Relaxed structures: P4/nmm BiOCl(001) on Cmm2 V2MoO8(100)

5 cells of BiOCl(001) on 1 of V2MoO8(100), with [100] along [001]; the film is strained by +2.7% and −1.4% in the plane and −0.6% along its normal. The learned potential PET-MAD placed the film on the substrate, for up to three pairs of terminations. DFT then relaxed up to 6 Å on each side of the interface, with the rest of the substrate held and the rest of the film rigid, and the same atoms of each slab alone.

The interface (30 Bi, 30 Cl, 13 Mo, 134 O and 26 V atoms), relaxed in r2SCAN+rVV10:
233
Lattice="3.9991 0 0 0 19.1983 0 0 0 60.48" pbc="T T F"
O 3.486 1.674 7.831
O 3.484 17.525 7.837
O 1.52 0.001 8.405
O 1.472 3.381 8.372
O 3.727 9.612 8.37
O 1.473 15.827 8.373
Mo 3.8 0.003 8.46
O 3.595 5.207 8.549
O 3.597 13.999 8.519
V 3.875 3.482 8.641
V 3.876 15.718 8.636
Mo 3.969 9.612 10.029
O 3.517 0.009 10.224
O 1.554 5.885 10.211
V 3.955 6.003 10.211
O 3.65 7.66 10.202
O 1.689 9.612 10.207
O 3.65 11.565 10.2
V 3.952 13.222 10.202
O 1.55 13.339 10.201
O 3.697 3.394 10.308
O 3.695 15.767 10.31
O 3.665 5.457 11.995
O 3.664 13.741 11.998
O 1.63 19.196 12.03
Mo 3.936 -0.001 12.121
O 3.606 9.604 12.125
O 3.609 1.826 12.248
V 0.039 3.548 12.186
O 1.622 3.538 12.156
V 0.038 15.648 12.188
O 1.62 15.661 12.161
O 3.604 17.372 12.233
O 3.535 0 13.908
O 3.65 4.011 13.908
O 1.577 5.998 13.908
V 3.973 5.99 13.908
O 3.604 7.723 13.908
O 1.603 9.599 13.908
Mo 3.897 9.599 13.908
O 3.604 11.476 13.908
O 1.577 13.2 13.908
V 3.973 13.208 13.908
O 3.65 15.187 13.908
O 1.603 0 15.735
Mo 3.897 0 15.735
O 3.604 1.877 15.735
O 1.577 3.601 15.735
V 3.973 3.609 15.735
O 3.65 5.588 15.735
O 3.535 9.599 15.735
O 3.65 13.61 15.735
O 1.577 15.597 15.735
V 3.973 15.589 15.735
O 3.604 17.322 15.735
O 3.535 0 17.562
O 3.65 4.011 17.562
O 1.577 5.998 17.562
V 3.973 5.99 17.562
O 3.604 7.723 17.562
O 1.603 9.599 17.562
Mo 3.897 9.599 17.562
O 3.604 11.476 17.562
O 1.577 13.2 17.562
V 3.973 13.208 17.562
O 3.65 15.187 17.562
O 1.603 0 19.389
Mo 3.897 0 19.389
O 3.604 1.877 19.389
O 1.577 3.601 19.389
V 3.973 3.609 19.389
O 3.65 5.588 19.389
O 3.535 9.599 19.389
O 3.65 13.61 19.389
O 1.577 15.597 19.389
V 3.973 15.589 19.389
O 3.604 17.322 19.389
O 3.535 0 21.217
O 3.65 4.011 21.217
O 1.577 5.998 21.217
V 3.973 5.99 21.217
O 3.604 7.723 21.217
O 1.603 9.599 21.217
Mo 3.897 9.599 21.217
O 3.604 11.476 21.217
O 1.577 13.2 21.217
V 3.973 13.208 21.217
O 3.65 15.187 21.217
O 1.603 0 23.044
Mo 3.897 0 23.044
O 3.604 1.877 23.044
O 1.577 3.601 23.044
V 3.973 3.609 23.044
O 3.65 5.588 23.044
O 3.535 9.599 23.044
O 3.65 13.61 23.044
O 1.577 15.597 23.044
V 3.973 15.589 23.044
O 3.604 17.322 23.044
O 3.535 0 24.871
O 3.65 4.011 24.871
O 1.577 5.998 24.871
V 3.973 5.99 24.871
O 3.604 7.723 24.871
O 1.603 9.599 24.871
Mo 3.897 9.599 24.871
O 3.604 11.476 24.871
O 1.577 13.2 24.871
V 3.973 13.208 24.871
O 3.65 15.187 24.871
O 3.617 1.835 26.629
V 0.023 3.589 26.61
O 1.606 3.561 26.624
V 0.023 15.61 26.61
O 1.606 15.638 26.623
O 3.617 17.364 26.63
O 1.621 0 26.746
Mo 3.92 0 26.669
O 3.658 5.493 26.739
O 3.603 9.6 26.661
O 3.658 13.706 26.739
O 3.68 3.667 28.479
O 3.68 15.532 28.479
O 3.556 0.002 28.582
O 1.544 5.879 28.56
V 3.945 5.984 28.566
O 3.637 7.658 28.556
O 1.659 9.6 28.583
O 3.637 11.543 28.556
V 3.945 13.217 28.567
O 1.544 13.322 28.561
Mo 3.942 9.6 28.728
V 3.876 3.608 30.188
V 3.876 15.593 30.188
Mo 3.782 0.002 30.346
O 3.592 5.355 30.291
O 3.593 13.846 30.293
O 1.468 3.509 30.442
O 3.692 9.6 30.407
O 1.468 15.692 30.441
O 1.498 0.002 30.512
O 3.451 1.78 30.696
O 3.451 17.421 30.696
Cl 3.514 3.843 32.932
Cl 3.505 7.643 32.891
Cl 3.505 11.563 32.891
Cl 3.514 15.362 32.933
Cl 3.528 0.003 33.034
Bi 1.507 9.604 34.147
Bi 1.507 5.813 34.197
Bi 1.507 13.394 34.198
Bi 1.514 1.959 34.284
Bi 1.514 17.248 34.285
O 3.51 5.777 35.443
O 3.508 9.603 35.403
O 3.51 13.43 35.444
O 1.518 0.004 35.514
O 3.516 1.938 35.478
O 1.515 3.862 35.498
O 1.51 7.702 35.462
O 1.51 11.505 35.462
O 1.515 15.344 35.499
O 3.516 17.267 35.479
Bi 3.514 0.004 36.745
Bi 3.512 3.884 36.727
Bi 3.509 7.707 36.678
Bi 3.509 11.499 36.678
Bi 3.512 15.322 36.727
Cl 1.514 1.924 38.032
Cl 1.514 5.763 38.032
Cl 1.514 9.603 38.032
Cl 1.514 13.443 38.032
Cl 1.514 17.282 38.032
Cl 3.515 0.004 40.194
Cl 3.515 3.844 40.194
Cl 3.515 7.684 40.194
Cl 3.515 11.523 40.194
Cl 3.515 15.363 40.194
Bi 1.515 1.923 41.515
Bi 1.515 5.763 41.515
Bi 1.515 9.603 41.515
Bi 1.515 13.442 41.515
Bi 1.515 17.282 41.515
O 3.515 1.924 42.748
O 3.515 5.763 42.748
O 3.515 9.603 42.748
O 3.515 13.443 42.748
O 3.515 17.282 42.748
O 1.514 0.004 42.782
O 1.514 3.844 42.782
O 1.514 7.683 42.782
O 1.514 11.523 42.782
O 1.514 15.363 42.782
Bi 3.514 0.004 44.015
Bi 3.514 3.843 44.015
Bi 3.514 7.683 44.015
Bi 3.514 11.523 44.015
Bi 3.514 15.362 44.015
Cl 1.514 1.924 45.337
Cl 1.514 5.763 45.337
Cl 1.514 9.603 45.337
Cl 1.514 13.443 45.337
Cl 1.514 17.282 45.337
Cl 3.515 0.004 47.499
Cl 3.515 3.844 47.499
Cl 3.515 7.684 47.499
Cl 3.515 11.523 47.499
Cl 3.515 15.363 47.499
Bi 1.509 1.928 48.826
Bi 1.509 5.767 48.826
Bi 1.509 9.607 48.826
Bi 1.509 13.447 48.826
Bi 1.509 17.286 48.826
O 3.512 1.927 50.047
O 3.512 5.767 50.047
O 3.512 9.607 50.047
O 3.512 13.447 50.047
O 3.512 17.286 50.047
O 1.512 0.006 50.086
O 1.512 3.846 50.086
O 1.512 7.686 50.086
O 1.512 11.525 50.086
O 1.512 15.365 50.086
Bi 3.506 0.004 51.311
Bi 3.506 3.843 51.311
Bi 3.506 7.683 51.311
Bi 3.506 11.523 51.311
Bi 3.506 15.362 51.311
Cl 1.514 1.927 52.675
Cl 1.514 5.767 52.675
Cl 1.514 9.607 52.675
Cl 1.514 13.446 52.675
Cl 1.514 17.286 52.675

The strained slab of P4/nmm BiOCl(001) alone (30 Bi, 30 Cl and 30 O atoms), relaxed in r2SCAN+rVV10:
90
Lattice="3.9991 0 0 0 19.1983 0 0 0 33.6" pbc="T T F"
Cl 3.515 0.007 6.89
Cl 3.515 3.847 6.89
Cl 3.515 7.686 6.89
Cl 3.515 11.526 6.89
Cl 3.515 15.366 6.89
Bi 1.51 1.922 8.254
Bi 1.51 5.761 8.254
Bi 1.51 9.601 8.254
Bi 1.51 13.441 8.254
Bi 1.51 17.28 8.254
O 1.514 0.005 9.517
O 3.514 1.925 9.48
O 1.514 3.845 9.517
O 3.514 5.764 9.48
O 1.514 7.684 9.517
O 3.514 9.604 9.48
O 1.514 11.524 9.517
O 3.514 13.444 9.48
O 1.514 15.364 9.517
O 3.514 17.283 9.48
Bi 3.512 0.006 10.739
Bi 3.512 3.846 10.739
Bi 3.512 7.686 10.739
Bi 3.512 11.525 10.739
Bi 3.512 15.365 10.739
Cl 1.517 1.922 12.066
Cl 1.517 5.762 12.066
Cl 1.517 9.601 12.066
Cl 1.517 13.441 12.066
Cl 1.517 17.281 12.066
Cl 3.518 0.003 14.228
Cl 3.518 3.842 14.228
Cl 3.518 7.682 14.228
Cl 3.518 11.522 14.228
Cl 3.518 15.361 14.228
Bi 1.517 1.922 15.55
Bi 1.517 5.762 15.55
Bi 1.517 9.601 15.55
Bi 1.517 13.441 15.55
Bi 1.517 17.281 15.55
O 1.517 0.003 16.817
O 3.518 1.922 16.782
O 1.517 3.842 16.817
O 3.518 5.762 16.782
O 1.517 7.682 16.817
O 3.518 9.601 16.782
O 1.517 11.521 16.817
O 3.518 13.441 16.782
O 1.517 15.361 16.817
O 3.518 17.281 16.782
Bi 3.517 0.002 18.049
Bi 3.517 3.842 18.049
Bi 3.517 7.681 18.049
Bi 3.517 11.521 18.049
Bi 3.517 15.361 18.049
Cl 1.517 1.922 19.372
Cl 1.517 5.762 19.372
Cl 1.517 9.601 19.372
Cl 1.517 13.441 19.372
Cl 1.517 17.281 19.372
Cl 3.518 0.003 21.533
Cl 3.518 3.842 21.533
Cl 3.518 7.682 21.533
Cl 3.518 11.522 21.533
Cl 3.518 15.361 21.533
Bi 1.512 1.926 22.861
Bi 1.512 5.766 22.861
Bi 1.512 9.606 22.861
Bi 1.512 13.445 22.861
Bi 1.512 17.285 22.861
O 1.515 0.005 24.12
O 3.515 1.926 24.081
O 1.515 3.845 24.12
O 3.515 5.766 24.081
O 1.515 7.684 24.12
O 3.515 9.605 24.081
O 1.515 11.524 24.12
O 3.515 13.445 24.081
O 1.515 15.364 24.12
O 3.515 17.285 24.081
Bi 3.509 0.002 25.345
Bi 3.509 3.842 25.345
Bi 3.509 7.682 25.345
Bi 3.509 11.521 25.345
Bi 3.509 15.361 25.345
Cl 1.517 1.926 26.71
Cl 1.517 5.766 26.71
Cl 1.517 9.605 26.71
Cl 1.517 13.445 26.71
Cl 1.517 17.285 26.71
